Relaxed crystal structures

NbMo2Al (Ama2), relaxed in r2SCAN:
{"group": "Ama2", "cell": {"a": 5.034, "b": 7.091, "c": 7.107}, "sites": [["Al", "4b", 0.25, 0.2525, 0], ["Nb", "4b", 0.25, 0.8735, 0.125], ["Mo", "4b", 0.25, 0.1254, 0.3743], ["Mo", "4a", 0, 0, 0.7488]]}

Nb3Mo3AlSi (R3), relaxed in r2SCAN:
{"group": "R3", "cell": {"a": 7.107, "c": 8.701}, "sites": [["Al", "3a", 0, 0, 0], ["Si", "3a", 0, 0, 0.5019], ["Nb", "9b", 0.0018, 0.7491, 0.2521], ["Mo", "9b", 0.3332, 0.9157, 0.418]]}

Nb3Mo2ReAl2 (C2), relaxed in r2SCAN:
{"group": "C2", "cell": {"a": 7.107, "b": 7.114, "c": 5.069, "beta": 90.07}, "sites": [["Al", "4c", 0.2521, 0, 0.2517], ["Nb", "4c", 0.8742, 0.1253, 0.2533], ["Mo", "4c", 0.1248, 0.3746, 0.2505], ["Nb", "2a", 0, 0.7483, 0], ["Re", "2b", 0, 0.7499, 0.5]]}

Nb2VMo2ReAl2 (C2), relaxed in r2SCAN:
{"group": "C2", "cell": {"a": 7.033, "b": 7.031, "c": 4.983, "beta": 90.05}, "sites": [["Al", "4c", 0.2529, 0, 0.2464], ["Nb", "4c", 0.8736, 0.1241, 0.2532], ["Mo", "4c", 0.1242, 0.3742, 0.2508], ["V", "2a", 0, 0.7489, 0], ["Re", "2b", 0, 0.7498, 0.5]]}

Nb3Mo2TcAl2 (C2), relaxed in r2SCAN:
{"group": "C2", "cell": {"a": 7.124, "b": 7.131, "c": 5.033, "beta": 90.06}, "sites": [["Al", "4c", 0.2526, 0, 0.2525], ["Nb", "4c", 0.8743, 0.1254, 0.2522], ["Mo", "4c", 0.1242, 0.374, 0.2488], ["Nb", "2a", 0, 0.7486, 0], ["Tc", "2b", 0, 0.7495, 0.5]]}

NbMo2Al (P4122), relaxed in r2SCAN:
{"group": "P4_122", "cell": {"a": 5.02, "c": 10.065}, "sites": [["Nb", "4a", 0, 0.2524, 0], ["Mo", "4a", 0, 0.7514, 0], ["Al", "4b", 0.5, -0.0033, 0], ["Mo", "4c", 0.498, 0.498, 0.375]]}

NbMo2Al (Cmmm), relaxed in r2SCAN:
{"group": "Cmmm", "cell": {"a": 13.765, "b": 13.817, "c": 10.051}, "sites": [["Nb", "2a", 0, 0, 0], ["Al", "2d", 0, 0, 0.5], ["Al", "4l", 0, 0.5, 0.2412], ["Mo", "4g", 0.3914, 0, 0], ["Nb", "4h", 0.3901, 0, 0.5], ["Nb", "8n", 0, 0.1065, 0.2504], ["Mo", "8p", 0.2966, 0.1663, 0], ["Mo", "8q", 0.2924, 0.1698, 0.5], ["Nb", "16r", 0.1687, 0.2051, 0.2494], ["Al", "8p", 0.4017, 0.3312, 0], ["Mo", "8q", 0.4052, 0.3367, 0.5], ["Al", "16r", 0.3359, 0.0959, 0.2482], ["Mo", "8o", 0.1812, 0, 0.1262], ["Mo", "8o", 0.181, 0, 0.3734], ["Mo", "8n", 0, 0.3205, 0.1274], ["Mo", "8n", 0, 0.3243, 0.3758]]}
